Relaxed structures from a DFT study of Cu at the coincidence interface of Ru(0001) with TiN(001)

They can include metastable forms and reference structures, such as a clean host or a free molecule. Learned potentials proposed many of the starting structures, and made any amorphous part.

A periodic cell (CuN44Ru95Ti44), relaxed in r2SCAN with the first 38 atoms held:
184
Lattice="-2.7043 9.368 0 -10.8172 0 0 -0.429 -0.5017 21.4518" pbc="T T T"
Ti -2.168 0.465 18.149
N -4.201 0.799 18.135
Ti -6.295 1.341 18.107
N -8.354 1.766 18.148
Ti -3.885 2.95 18.144
N -5.932 3.42 18.097
Ti -7.97 3.885 18.119
Ti -5.561 5.494 18.135
N -7.658 6.037 18.132
Ti -9.691 6.379 18.146
N -5.207 7.596 18.126
Ti -7.274 8.098 18.121
N -9.36 8.602 18.129
N -10.891 -0.011 18.208
Ti -10.409 2.086 18.245
N -1.807 2.53 18.185
N -10.05 4.297 18.181
Ti -12.274 4.745 18.24
N -3.506 5.061 18.154
N -11.797 6.827 18.204
Ti -3.165 7.312 18.187
Ti -11.395 8.887 18.195
Ru -6.598 -0.209 20.249
Ru -7.976 2.171 20.239
Ru -5.228 7.061 20.241
Ru -3.906 0.036 20.282
Ru -2.406 2.287 20.295
Ru -9.383 4.516 20.277
Ru -3.836 4.66 20.254
Ru -7.951 6.779 20.281
Ru -1.024 -0.087 20.388
Ru -5.298 2.245 20.419
Ru -6.622 4.506 20.42
Ru -10.725 6.883 20.445
Ru -9.309 -0.116 20.604
Ru -13.286 6.917 20.571
Ru -10.657 2.24 20.667
Ru -11.979 4.565 20.661
Ru -4.791 1.171 0.985
Ru -2.078 1.173 1.02
Ru -6.153 3.497 1.041
Ru -3.436 3.526 1.034
Ru -7.498 5.828 1.016
Ru -4.791 5.885 1.013
Ru -8.831 8.17 1
Ru -6.147 8.226 0.957
Ru -7.463 1.163 1.064
Ru -8.819 3.527 1.118
Ru -10.173 5.873 1.144
Ru -3.456 8.202 1.061
Ru -10.214 1.179 1.204
Ru -11.583 3.512 1.207
Ru -2.117 5.858 1.15
Ru -11.552 8.212 1.186
Ru -6.127 0.383 3.164
Ru -3.435 0.386 3.167
Ru -0.754 0.38 3.241
Ru -7.484 2.723 3.184
Ru -4.78 2.727 3.177
Ru -2.111 2.712 3.215
Ru -8.837 5.078 3.204
Ru -6.126 5.077 3.181
Ru -3.457 5.065 3.198
Ru -10.19 7.425 3.216
Ru -7.477 7.419 3.161
Ru -4.798 7.419 3.173
Ru -8.843 0.399 3.253
Ru -10.196 2.741 3.261
Ru -11.553 5.087 3.257
Ru -12.92 7.422 3.255
Ru -7.495 1.164 5.334
Ru -4.769 1.166 5.295
Ru -8.844 3.518 5.345
Ru -6.134 3.501 5.292
Ru -7.494 5.845 5.295
Ru -4.753 5.877 5.345
Ru -8.846 8.187 5.298
Ru -6.112 8.211 5.318
Ru -10.209 1.167 5.394
Ru -2.073 1.168 5.378
Ru -11.561 3.512 5.381
Ru -3.415 3.522 5.36
Ru -10.194 5.869 5.356
Ru -2.089 5.863 5.375
Ru -11.565 8.204 5.39
Ru -3.433 8.204 5.389
Ru -7.469 7.416 7.343
Ru -6.14 0.369 7.369
Ru -7.512 2.721 7.405
Ru -4.763 2.727 7.399
Ru -8.873 5.064 7.443
Ru -6.096 5.079 7.35
Ru -3.415 0.384 7.495
Ru -2.077 2.705 7.526
Ru -10.19 2.762 7.481
Ru -11.525 5.079 7.482
Ru -3.428 5.057 7.523
Ru -10.23 7.423 7.494
Ru -4.787 7.418 7.533
Ru -8.861 0.42 7.556
Ru -0.723 0.366 7.607
Ru -12.899 7.413 7.577
Ru -6.14 3.529 9.342
Ru -7.452 5.861 9.33
Ru -4.837 1.165 9.426
Ru -8.812 8.179 9.41
Cu -11.527 3.538 9.533
Ru -7.412 1.214 9.556
Ru -1.989 5.801 9.586
Ru -6.278 8.192 9.616
Ru -10.183 1.35 9.718
Ru -3.5 3.428 9.739
Ru -8.691 3.586 9.712
Ru -4.883 5.795 9.709
Ru -10.113 5.947 9.742
Ru -3.383 8.018 9.745
Ru -2.099 1.007 9.764
Ru -11.536 8.32 9.761
Ti -4.145 0.81 11.82
N -6.334 1.289 11.802
N -3.804 3.05 11.844
Ti -5.85 3.375 11.777
N -8.083 3.819 11.816
N -5.501 5.579 11.819
Ti -7.749 6.004 11.757
N -9.782 6.343 11.846
N -7.24 8.126 11.794
Ti -9.439 8.608 11.81
Ti -10.862 0.03 11.864
N -2.105 0.521 11.874
Ti -8.44 1.746 11.855
N -10.483 2.099 11.864
Ti -1.74 2.636 11.873
Ti -10.189 4.214 11.886
N -12.199 4.692 11.944
Ti -3.418 5.149 11.855
Ti -11.826 6.764 11.894
N -3.117 7.322 11.869
Ti -5.149 7.633 11.854
N -11.477 8.882 11.872
N -4.213 0.868 13.913
Ti -6.306 1.308 13.925
N -8.393 1.715 13.942
Ti -3.833 2.996 13.942
N -5.937 3.423 13.893
Ti -8.018 3.87 13.909
Ti -5.566 5.525 13.909
N -7.651 5.972 13.894
Ti -9.739 6.39 13.947
N -5.195 7.68 13.939
Ti -7.287 8.086 13.916
N -9.371 8.526 13.916
N -10.847 0.017 13.965
Ti -2.12 0.465 13.953
Ti -10.483 2.111 13.986
N -1.753 2.571 13.969
N -10.11 4.264 13.968
Ti -12.207 4.716 14.01
N -3.471 5.133 13.957
N -11.834 6.822 13.969
Ti -3.105 7.292 13.978
Ti -11.469 8.916 13.964
Ti -4.209 0.827 16.019
N -6.299 1.296 16.032
N -3.844 2.983 16.047
Ti -5.93 3.415 16.005
N -8.019 3.853 16.031
N -5.566 5.542 16.032
Ti -7.65 6.006 16.016
Ti -5.193 7.644 16.043
N -7.285 8.101 16.03
Ti -9.37 8.568 16.032
Ti -10.846 0.026 16.08
N -2.12 0.433 16.061
Ti -8.392 1.726 16.052
N -10.481 2.142 16.107
Ti -1.746 2.59 16.089
Ti -10.116 4.244 16.086
N -12.193 4.691 16.122
Ti -3.477 5.118 16.064
N -9.74 6.403 16.057
Ti -11.827 6.81 16.078
N -3.1 7.248 16.088
N -11.466 8.959 16.084

A periodic cell (CuN44Ru95Ti44), relaxed in r2SCAN with the first 38 atoms held:
184
Lattice="-2.7043 9.368 0 -10.8172 0 0 -0.429 -0.5017 21.4518" pbc="T T T"
Ti -2.168 0.465 18.149
N -4.201 0.799 18.135
Ti -6.295 1.341 18.107
N -8.354 1.766 18.148
Ti -3.885 2.95 18.144
N -5.932 3.42 18.097
Ti -7.97 3.885 18.119
Ti -5.561 5.494 18.135
N -7.658 6.037 18.132
Ti -9.691 6.379 18.146
N -5.207 7.596 18.126
Ti -7.274 8.098 18.121
N -9.36 8.602 18.129
N -10.891 -0.011 18.208
Ti -10.409 2.086 18.245
N -1.807 2.53 18.185
N -10.05 4.297 18.181
Ti -12.274 4.745 18.24
N -3.506 5.061 18.154
N -11.797 6.827 18.204
Ti -3.165 7.312 18.187
Ti -11.395 8.887 18.195
Ru -6.598 -0.209 20.249
Ru -7.976 2.171 20.239
Ru -5.228 7.061 20.241
Ru -3.906 0.036 20.282
Ru -2.406 2.287 20.295
Ru -9.383 4.516 20.277
Ru -3.836 4.66 20.254
Ru -7.951 6.779 20.281
Ru -1.024 -0.087 20.388
Ru -5.298 2.245 20.419
Ru -6.622 4.506 20.42
Ru -10.725 6.883 20.445
Ru -9.309 -0.116 20.604
Ru -13.286 6.917 20.571
Ru -10.657 2.24 20.667
Ru -11.979 4.565 20.661
Ru -4.79 1.174 0.985
Ru -2.077 1.176 1.025
Ru -6.153 3.501 1.043
Ru -3.437 3.529 1.046
Ru -7.494 5.83 1.016
Ru -4.792 5.89 1.009
Ru -8.832 8.175 0.998
Ru -6.145 8.23 0.967
Ru -7.465 1.169 1.067
Ru -8.822 3.53 1.129
Ru -10.174 5.876 1.149
Ru -3.454 8.206 1.059
Ru -10.211 1.185 1.206
Ru -11.581 3.514 1.203
Ru -2.114 5.863 1.151
Ru -11.55 8.215 1.187
Ru -6.123 0.391 3.164
Ru -3.431 0.392 3.17
Ru -0.75 0.385 3.235
Ru -7.483 2.729 3.191
Ru -4.781 2.735 3.174
Ru -2.109 2.722 3.213
Ru -8.837 5.085 3.202
Ru -6.124 5.085 3.194
Ru -3.45 5.075 3.19
Ru -10.19 7.431 3.221
Ru -7.477 7.429 3.153
Ru -4.794 7.431 3.17
Ru -8.839 0.408 3.257
Ru -10.189 2.751 3.271
Ru -11.551 5.094 3.263
Ru -12.914 7.429 3.262
Ru -7.485 1.178 5.341
Ru -4.767 1.178 5.289
Ru -6.132 3.52 5.277
Ru -7.488 5.857 5.267
Ru -4.765 5.882 5.299
Ru -8.842 8.202 5.296
Ru -6.112 8.215 5.323
Ru -10.205 1.178 5.391
Ru -2.062 1.183 5.37
Ru -11.556 3.523 5.371
Ru -8.839 3.529 5.364
Ru -3.41 3.536 5.361
Ru -10.196 5.877 5.371
Ru -2.085 5.872 5.378
Ru -11.552 8.222 5.394
Ru -3.431 8.212 5.386
Cu -6.063 5.123 7.288
Ru -6.114 0.38 7.374
Ru -7.514 2.725 7.431
Ru -4.74 2.742 7.397
Ru -7.474 7.425 7.351
Ru -3.41 0.425 7.476
Ru -2.065 2.719 7.535
Ru -10.179 2.777 7.532
Ru -11.526 5.112 7.516
Ru -8.864 5.074 7.452
Ru -3.428 5.076 7.519
Ru -4.775 7.427 7.524
Ru -10.204 7.452 7.5
Ru -0.721 0.356 7.595
Ru -8.829 0.45 7.558
Ru -12.885 7.434 7.565
Ru -6.111 3.632 9.304
Ru -7.379 5.836 9.309
Ru -4.794 1.194 9.424
Ru -8.783 8.23 9.423
Ru -7.348 1.242 9.588
Ru -11.48 3.595 9.578
Ru -1.992 5.867 9.586
Ru -6.254 8.21 9.582
Ru -10.17 1.324 9.715
Ru -3.443 3.449 9.741
Ru -8.724 3.597 9.745
Ru -4.851 5.826 9.747
Ru -3.368 8.091 9.713
Ru -2.061 1.05 9.761
Ru -10.134 5.941 9.756
Ru -11.5 8.338 9.758
Ti -5.886 3.299 11.717
Ti -7.745 6.029 11.723
Ti -4.15 0.785 11.81
N -6.352 1.27 11.8
N -3.818 3.042 11.84
N -8.082 3.804 11.82
N -5.522 5.578 11.821
Ti -5.144 7.647 11.844
N -7.255 8.112 11.784
Ti -9.449 8.58 11.822
Ti -10.862 0.016 11.891
N -2.111 0.509 11.873
Ti -8.458 1.718 11.86
N -10.482 2.073 11.869
Ti -1.757 2.616 11.866
Ti -10.166 4.222 11.885
N -12.206 4.691 11.911
Ti -3.435 5.159 11.852
N -9.784 6.34 11.851
Ti -11.844 6.773 11.896
N -3.112 7.312 11.881
N -11.481 8.873 11.879
N -4.22 0.861 13.909
Ti -6.31 1.301 13.929
N -8.398 1.705 13.948
Ti -3.848 2.993 13.93
N -5.942 3.416 13.881
Ti -8.016 3.865 13.903
Ti -5.574 5.513 13.885
N -7.653 5.965 13.889
N -5.199 7.675 13.935
Ti -7.287 8.079 13.92
N -9.375 8.518 13.92
N -10.852 0.009 13.974
Ti -2.127 0.466 13.96
Ti -10.487 2.109 13.99
N -1.755 2.569 13.971
N -10.116 4.257 13.971
Ti -12.208 4.697 13.995
N -3.478 5.125 13.955
Ti -9.743 6.378 13.95
N -11.836 6.814 13.973
Ti -3.111 7.28 13.986
Ti -11.471 8.91 13.976
Ti -4.211 0.825 16.015
N -6.301 1.294 16.032
N -3.847 2.98 16.042
Ti -5.932 3.412 16.009
N -8.021 3.851 16.029
N -5.568 5.538 16.026
Ti -7.648 6.003 16.016
Ti -5.196 7.641 16.042
N -7.286 8.098 16.03
Ti -9.371 8.563 16.03
Ti -10.85 0.023 16.079
N -2.123 0.43 16.062
Ti -8.392 1.724 16.053
N -10.484 2.14 16.108
Ti -1.751 2.588 16.093
Ti -10.115 4.243 16.092
N -12.197 4.689 16.113
Ti -3.483 5.114 16.064
N -9.741 6.399 16.057
Ti -11.83 6.803 16.078
N -3.102 7.242 16.091
N -11.468 8.955 16.087

A periodic cell (CuN44Ru95Ti44), relaxed in r2SCAN with the first 38 atoms held:
184
Lattice="-2.7043 9.368 0 -10.8172 0 0 -0.429 -0.5017 21.4518" pbc="T T T"
Ti -2.168 0.465 18.149
N -4.201 0.799 18.135
Ti -6.295 1.341 18.107
N -8.354 1.766 18.148
Ti -3.885 2.95 18.144
N -5.932 3.42 18.097
Ti -7.97 3.885 18.119
Ti -5.561 5.494 18.135
N -7.658 6.037 18.132
Ti -9.691 6.379 18.146
N -5.207 7.596 18.126
Ti -7.274 8.098 18.121
N -9.36 8.602 18.129
N -10.891 -0.011 18.208
Ti -10.409 2.086 18.245
N -1.807 2.53 18.185
N -10.05 4.297 18.181
Ti -12.274 4.745 18.24
N -3.506 5.061 18.154
N -11.797 6.827 18.204
Ti -3.165 7.312 18.187
Ti -11.395 8.887 18.195
Ru -6.598 -0.209 20.249
Ru -7.976 2.171 20.239
Ru -5.228 7.061 20.241
Ru -3.906 0.036 20.282
Ru -2.406 2.287 20.295
Ru -9.383 4.516 20.277
Ru -3.836 4.66 20.254
Ru -7.951 6.779 20.281
Ru -1.024 -0.087 20.388
Ru -5.298 2.245 20.419
Ru -6.622 4.506 20.42
Ru -10.725 6.883 20.445
Ru -9.309 -0.116 20.604
Ru -13.286 6.917 20.571
Ru -10.657 2.24 20.667
Ru -11.979 4.565 20.661
Ru -4.792 1.173 0.983
Ru -2.079 1.174 1.023
Ru -6.154 3.499 1.048
Ru -3.437 3.529 1.035
Ru -7.499 5.832 1.009
Ru -4.79 5.889 1.009
Ru -8.832 8.172 0.997
Ru -6.149 8.23 0.952
Ru -7.465 1.167 1.066
Ru -8.823 3.53 1.121
Ru -10.177 5.875 1.147
Ru -2.121 5.859 1.15
Ru -3.455 8.204 1.068
Ru -10.214 1.183 1.205
Ru -11.586 3.515 1.208
Ru -11.552 8.215 1.184
Ru -6.127 0.389 3.162
Ru -3.436 0.391 3.171
Ru -0.756 0.385 3.234
Ru -7.487 2.73 3.186
Ru -4.783 2.731 3.175
Ru -2.113 2.716 3.21
Ru -8.84 5.083 3.196
Ru -6.131 5.086 3.172
Ru -3.459 5.072 3.202
Ru -10.193 7.429 3.218
Ru -7.481 7.426 3.164
Ru -4.806 7.425 3.164
Ru -8.844 0.404 3.254
Ru -10.198 2.747 3.267
Ru -11.555 5.094 3.257
Ru -12.92 7.426 3.253
Ru -7.5 1.177 5.333
Ru -4.764 1.173 5.292
Ru -8.85 3.523 5.349
Ru -6.134 3.512 5.292
Ru -3.412 3.543 5.327
Ru -7.5 5.856 5.288
Ru -4.753 5.88 5.304
Ru -8.848 8.204 5.296
Ru -6.116 8.215 5.314
Ru -10.21 1.178 5.386
Ru -2.07 1.178 5.378
Ru -11.565 3.523 5.377
Ru -10.202 5.876 5.366
Ru -2.109 5.864 5.352
Ru -11.564 8.213 5.39
Ru -3.43 8.21 5.389
Ru -6.085 5.093 7.341
Ru -7.476 7.423 7.344
Ru -6.129 0.404 7.36
Ru -7.512 2.732 7.403
Ru -4.741 2.747 7.389
Ru -8.874 5.07 7.429
Ru -3.399 0.373 7.488
Ru -2.079 2.711 7.54
Ru -10.186 2.77 7.535
Ru -11.536 5.103 7.517
Ru -10.223 7.438 7.486
Ru -4.791 7.43 7.519
Ru -8.861 0.415 7.558
Ru -0.731 0.393 7.595
Cu -3.445 5.068 7.561
Ru -12.897 7.428 7.58
Ru -6.121 3.54 9.331
Ru -7.457 5.859 9.324
Ru -4.815 1.184 9.413
Ru -8.807 8.227 9.396
Ru -7.378 1.227 9.563
Ru -11.503 3.586 9.572
Ru -1.994 5.853 9.625
Ru -6.273 8.181 9.605
Ru -10.159 1.33 9.728
Ru -8.727 3.586 9.735
Ru -3.402 8.055 9.717
Ru -2.067 1.034 9.77
Ru -3.458 3.418 9.82
Ru -4.922 5.827 9.783
Ru -10.131 5.926 9.758
Ru -11.513 8.326 9.759
Ti -4.149 0.801 11.81
N -6.336 1.283 11.8
Ti -5.867 3.375 11.761
N -8.075 3.813 11.825
N -5.509 5.572 11.837
Ti -7.721 6.02 11.753
N -7.241 8.12 11.799
Ti -9.435 8.589 11.807
Ti -10.854 0.013 11.877
N -2.106 0.51 11.88
Ti -8.437 1.728 11.86
N -10.472 2.075 11.874
Ti -1.742 2.61 11.87
N -3.81 3.041 11.867
Ti -10.157 4.223 11.882
N -12.2 4.696 11.895
Ti -3.436 5.145 11.862
N -9.772 6.342 11.851
Ti -11.828 6.769 11.872
N -3.109 7.313 11.859
Ti -5.146 7.653 11.857
N -11.47 8.876 11.874
N -4.214 0.863 13.913
Ti -6.305 1.302 13.928
N -8.391 1.709 13.946
Ti -3.835 2.989 13.936
N -5.937 3.419 13.895
Ti -8.016 3.866 13.914
Ti -5.566 5.526 13.908
N -7.651 5.97 13.897
Ti -9.743 6.385 13.949
N -5.193 7.677 13.942
Ti -7.287 8.087 13.926
N -9.369 8.521 13.917
N -10.844 0.008 13.97
Ti -2.119 0.464 13.962
Ti -10.48 2.107 13.987
N -1.748 2.568 13.973
N -10.111 4.259 13.969
Ti -12.202 4.699 13.992
N -3.469 5.126 13.963
N -11.832 6.815 13.968
Ti -3.1 7.278 13.979
Ti -11.465 8.909 13.968
Ti -4.21 0.824 16.02
N -6.298 1.293 16.032
N -3.843 2.981 16.046
Ti -5.929 3.412 16.011
N -8.019 3.852 16.032
N -5.564 5.539 16.032
Ti -7.649 6.003 16.018
Ti -5.192 7.643 16.044
N -7.284 8.1 16.033
Ti -9.37 8.564 16.034
Ti -10.844 0.022 16.08
N -2.119 0.43 16.063
Ti -8.39 1.724 16.053
N -10.48 2.14 16.107
Ti -1.745 2.588 16.095
Ti -10.115 4.244 16.091
N -12.194 4.69 16.111
Ti -3.477 5.114 16.062
N -9.74 6.401 16.057
Ti -11.826 6.804 16.078
N -3.098 7.244 16.087
N -11.465 8.955 16.084

A slab (CuN44Ru95Ti44), relaxed in r2SCAN with the first 38 atoms held:
184
Lattice="-2.7043 9.368 0 -10.8172 0 0 0 0 32.19" pbc="T T F"
N -4.201 0.799 12.841
Ti -6.295 1.341 12.812
Ti -3.885 2.95 12.849
N -5.932 3.42 12.803
Ti -7.97 3.885 12.824
Ti -5.561 5.494 12.841
N -7.658 6.037 12.838
N -5.207 7.596 12.832
Ti -7.274 8.098 12.827
N -9.36 8.602 12.834
Ti -2.168 0.465 12.855
N -8.354 1.766 12.853
N -1.807 2.53 12.89
N -10.05 4.297 12.887
Ti -1.456 4.745 12.945
N -3.506 5.061 12.86
Ti -9.691 6.379 12.852
N -11.797 6.827 12.91
Ti -3.165 7.312 12.892
Ti -11.395 8.887 12.901
N -2.778 9.357 12.914
Ti -10.409 2.086 12.95
Ru -7.976 2.171 14.945
Ru -5.228 7.061 14.946
Ru -3.906 0.036 14.987
Ru -2.406 2.287 15.001
Ru -9.383 4.516 14.982
Ru -3.836 4.66 14.959
Ru -7.951 6.779 14.987
Ru -9.302 9.159 14.955
Ru -5.298 2.245 15.125
Ru -6.622 4.506 15.125
Ru -3.728 9.281 15.093
Ru -10.725 6.883 15.151
Ru -2.468 6.917 15.277
Ru -12.013 9.252 15.31
Ru -10.657 2.24 15.373
Ru -11.979 4.565 15.367
N -2.116 0.436 6.516
N -6.3 1.292 6.502
N -10.481 2.144 6.518
N -3.836 2.991 6.51
N -8.023 3.847 6.506
N -1.38 4.694 6.52
N -5.559 5.547 6.503
N -9.744 6.401 6.513
N -3.099 7.247 6.52
N -7.282 8.104 6.501
N -11.465 8.958 6.518
Ti -0.028 0.013 6.684
Ti -4.201 0.86 6.661
Ti -8.398 1.718 6.674
Ti -1.743 2.569 6.683
Ti -5.93 3.416 6.655
Ti -10.115 4.268 6.681
Ti -3.463 5.12 6.676
Ti -7.659 5.973 6.661
Ti -11.831 6.822 6.683
Ti -5.185 7.672 6.668
Ti -9.379 8.532 6.667
N -4.208 0.862 8.631
Ti -6.302 1.291 8.649
N -8.392 1.713 8.649
N -5.93 3.417 8.622
Ti -5.557 5.543 8.648
N -7.65 5.973 8.631
N -5.19 7.676 8.642
Ti -7.281 8.101 8.648
N -9.374 8.527 8.64
N -0.028 0.013 8.661
Ti -2.118 0.437 8.665
Ti -10.481 2.137 8.674
N -1.747 2.569 8.664
Ti -3.837 2.988 8.656
Ti -8.022 3.849 8.653
N -10.112 4.268 8.663
Ti -1.378 4.698 8.677
N -3.466 5.122 8.652
Ti -9.742 6.4 8.662
N -11.831 6.823 8.659
Ti -3.099 7.255 8.673
Ti -11.466 8.949 8.672
Ti -4.198 0.842 10.709
Ti -8.397 1.726 10.735
Ti -5.926 3.421 10.7
Ti -3.468 5.106 10.739
Ti -7.655 5.995 10.707
Ti -5.185 7.648 10.725
Ti -9.379 8.552 10.721
Ti -0.03 0.019 10.756
N -2.116 0.432 10.781
N -6.299 1.293 10.754
N -10.481 2.142 10.818
Ti -1.742 2.576 10.769
N -3.837 2.981 10.771
N -8.021 3.853 10.761
Ti -10.118 4.257 10.772
N -1.377 4.692 10.819
N -5.56 5.541 10.761
N -9.743 6.402 10.78
Ti -11.83 6.813 10.754
N -3.097 7.245 10.8
N -7.282 8.102 10.755
N -11.467 8.955 10.802
Ru -6.582 7.734 17.11
Ru -7.892 0.676 17.226
Ru -5.224 0.681 17.15
Ru -2.513 0.676 17.174
Ru -6.583 3.003 17.204
Ru -3.874 3.032 17.187
Ru -7.923 5.336 17.188
Ru -5.226 5.393 17.162
Ru -9.261 7.679 17.155
Ru -3.892 7.705 17.215
Ru -9.244 3.036 17.272
Ru -10.594 5.381 17.296
Ru -2.548 5.36 17.304
Ru -11.971 7.718 17.34
Ru -10.638 0.685 17.355
Ru -1.197 3.014 17.353
Ru -5.22 2.242 19.332
Ru -6.567 4.592 19.332
Ru -3.896 4.582 19.34
Ru -7.916 6.931 19.32
Ru -5.24 6.933 19.34
Ru -9.264 9.263 19.331
Ru -6.579 9.271 19.317
Ru -7.918 2.237 19.367
Ru -2.551 2.233 19.355
Ru -10.619 2.262 19.4
Ru -11.981 4.602 19.389
Ru -9.265 4.59 19.368
Ru -10.613 6.934 19.389
Ru -2.535 6.936 19.381
Ru -11.964 9.284 19.397
Ru -3.895 9.265 19.364
Ru -10.635 0.69 21.508
Ru -7.914 0.69 21.516
Ru -5.218 0.693 21.479
Ru -2.523 0.689 21.503
Ru -9.275 3.032 21.523
Ru -6.566 3.035 21.481
Ru -3.874 3.039 21.509
Ru -1.173 3.032 21.507
Ru -10.626 5.371 21.517
Ru -7.918 5.38 21.49
Ru -5.222 5.376 21.491
Ru -2.526 5.374 21.499
Ru -11.977 7.714 21.52
Ru -9.265 7.721 21.49
Ru -6.576 7.723 21.478
Ru -3.88 7.719 21.505
Ru -2.521 2.242 23.638
Ru -7.918 2.252 23.636
Ru -5.221 2.259 23.642
Ru -9.248 4.611 23.616
Ru -6.592 4.61 23.611
Ru -3.864 4.599 23.646
Ru -10.621 6.939 23.647
Ru -7.923 6.92 23.607
Ru -5.228 6.934 23.638
Ru -2.52 6.943 23.646
Ru -11.98 9.283 23.646
Ru -9.27 9.283 23.639
Ru -6.581 9.284 23.642
Ru -3.868 9.283 23.648
Ru -10.635 2.256 23.657
Ru -11.991 4.598 23.654
Ru -10.607 0.707 25.686
Ru -7.904 0.653 25.691
Ru -5.234 0.742 25.685
Ru -2.541 0.669 25.688
Ru -9.296 3.038 25.683
Ru -6.559 3.03 25.678
Ru -3.857 3.024 25.687
Ru -1.174 3.044 25.686
Ru -10.628 5.355 25.679
Ru -5.223 5.371 25.677
Ru -2.517 5.385 25.683
Ru -11.984 7.729 25.689
Ru -9.273 7.736 25.681
Ru -6.569 7.726 25.679
Ru -3.87 7.716 25.688
Cu -7.924 5.381 25.788

A slab (CuN44Ru95Ti44), relaxed in r2SCAN with the first 38 atoms held:
184
Lattice="-2.7043 9.368 0 -10.8172 0 0 0 0 32.19" pbc="T T F"
N -4.201 0.799 12.841
Ti -6.295 1.341 12.812
Ti -3.885 2.95 12.849
N -5.932 3.42 12.803
Ti -7.97 3.885 12.824
Ti -5.561 5.494 12.841
N -7.658 6.037 12.838
N -5.207 7.596 12.832
Ti -7.274 8.098 12.827
N -9.36 8.602 12.834
Ti -2.168 0.465 12.855
N -8.354 1.766 12.853
N -1.807 2.53 12.89
N -10.05 4.297 12.887
Ti -1.456 4.745 12.945
N -3.506 5.061 12.86
Ti -9.691 6.379 12.852
N -11.797 6.827 12.91
Ti -3.165 7.312 12.892
Ti -11.395 8.887 12.901
N -2.778 9.357 12.914
Ti -10.409 2.086 12.95
Ru -7.976 2.171 14.945
Ru -5.228 7.061 14.946
Ru -3.906 0.036 14.987
Ru -2.406 2.287 15.001
Ru -9.383 4.516 14.982
Ru -3.836 4.66 14.959
Ru -7.951 6.779 14.987
Ru -9.302 9.159 14.955
Ru -5.298 2.245 15.125
Ru -6.622 4.506 15.125
Ru -3.728 9.281 15.093
Ru -10.725 6.883 15.151
Ru -2.468 6.917 15.277
Ru -12.013 9.252 15.31
Ru -10.657 2.24 15.373
Ru -11.979 4.565 15.367
N -2.115 0.436 6.516
N -6.299 1.293 6.502
N -10.48 2.144 6.518
N -3.836 2.991 6.509
N -8.022 3.847 6.506
N -1.379 4.694 6.519
N -5.558 5.547 6.503
N -9.744 6.401 6.513
N -3.098 7.247 6.519
N -7.282 8.104 6.501
N -11.465 8.958 6.518
Ti -0.028 0.013 6.684
Ti -4.201 0.861 6.661
Ti -8.397 1.716 6.673
Ti -1.743 2.568 6.682
Ti -5.93 3.415 6.654
Ti -10.116 4.267 6.68
Ti -3.462 5.119 6.675
Ti -7.658 5.971 6.66
Ti -11.831 6.823 6.683
Ti -5.185 7.672 6.668
Ti -9.378 8.53 6.667
N -4.208 0.862 8.631
Ti -6.301 1.291 8.649
N -8.392 1.713 8.649
N -5.929 3.417 8.622
Ti -5.556 5.544 8.648
N -7.65 5.973 8.63
N -5.189 7.676 8.641
Ti -7.281 8.101 8.647
N -9.373 8.527 8.639
N -0.027 0.013 8.661
Ti -2.117 0.437 8.665
Ti -10.481 2.137 8.674
N -1.746 2.569 8.664
Ti -3.837 2.988 8.655
Ti -8.022 3.849 8.653
N -10.112 4.268 8.662
Ti -1.377 4.698 8.676
N -3.466 5.122 8.652
Ti -9.741 6.399 8.661
N -11.831 6.823 8.659
Ti -3.099 7.255 8.672
Ti -11.465 8.949 8.671
Ti -4.198 0.842 10.708
Ti -8.397 1.726 10.736
Ti -5.926 3.421 10.7
Ti -3.467 5.106 10.739
Ti -7.655 5.995 10.707
Ti -5.185 7.648 10.725
Ti -9.378 8.552 10.721
Ti -0.029 0.018 10.756
N -2.116 0.432 10.781
N -6.299 1.294 10.753
N -10.481 2.142 10.818
Ti -1.742 2.576 10.769
N -3.837 2.981 10.77
N -8.021 3.853 10.761
Ti -10.118 4.258 10.772
N -1.377 4.692 10.819
N -5.56 5.541 10.761
N -9.743 6.402 10.78
Ti -11.831 6.813 10.754
N -3.097 7.245 10.8
N -7.282 8.102 10.755
N -11.467 8.955 10.803
Ru -6.584 7.723 17.114
Ru -7.89 0.663 17.227
Ru -5.224 0.671 17.15
Ru -2.514 0.666 17.174
Ru -6.586 2.995 17.206
Ru -3.875 3.023 17.188
Ru -7.926 5.325 17.176
Ru -5.227 5.382 17.167
Ru -9.262 7.669 17.167
Ru -3.891 7.695 17.218
Ru -9.248 3.026 17.281
Ru -1.198 3.003 17.35
Ru -10.593 5.369 17.299
Ru -2.551 5.35 17.302
Ru -11.974 7.711 17.34
Ru -10.639 0.676 17.356
Ru -5.222 2.225 19.331
Ru -6.568 4.571 19.333
Ru -3.899 4.566 19.339
Ru -7.917 6.912 19.324
Ru -5.241 6.916 19.328
Ru -9.26 9.246 19.331
Ru -6.581 9.25 19.315
Ru -10.623 2.244 19.401
Ru -7.915 2.222 19.355
Ru -2.551 2.215 19.354
Ru -11.982 4.584 19.387
Ru -9.265 4.571 19.373
Ru -10.613 6.916 19.376
Ru -2.536 6.914 19.38
Ru -11.968 9.265 19.413
Ru -3.899 9.252 19.363
Ru -10.632 0.661 21.486
Ru -7.914 0.663 21.484
Ru -5.216 0.667 21.478
Ru -2.528 0.669 21.505
Ru -9.274 3.008 21.528
Ru -6.567 3.006 21.482
Ru -3.874 3.014 21.509
Ru -1.178 3.002 21.5
Ru -10.629 5.347 21.516
Ru -2.524 5.346 21.5
Ru -7.918 5.353 21.484
Ru -5.228 5.353 21.499
Ru -11.982 7.691 21.489
Ru -9.268 7.693 21.493
Ru -6.575 7.694 21.478
Ru -3.877 7.693 21.497
Ru -10.634 2.227 23.648
Ru -7.919 2.226 23.639
Ru -6.585 4.542 23.644
Ru -9.283 4.589 23.645
Ru -3.866 4.582 23.646
Ru -10.628 6.91 23.641
Ru -7.918 6.908 23.638
Ru -5.229 6.909 23.638
Ru -2.523 6.909 23.645
Ru -9.272 9.249 23.636
Ru -6.58 9.247 23.642
Ru -3.88 9.246 23.643
Cu -11.981 9.252 23.601
Ru -5.226 2.219 23.65
Ru -2.521 2.223 23.652
Ru -11.977 4.55 23.657
Ru -10.64 0.666 25.686
Ru -7.915 0.668 25.69
Ru -5.238 0.664 25.69
Ru -2.505 0.667 25.691
Ru -9.28 3.021 25.668
Ru -6.575 2.974 25.691
Ru -3.876 3.021 25.689
Ru -1.159 2.962 25.695
Ru -5.243 5.344 25.686
Ru -10.644 5.371 25.696
Ru -7.918 5.356 25.691
Ru -2.499 5.359 25.688
Ru -11.982 7.675 25.687
Ru -9.266 7.675 25.665
Ru -6.572 7.669 25.692
Ru -3.881 7.681 25.667
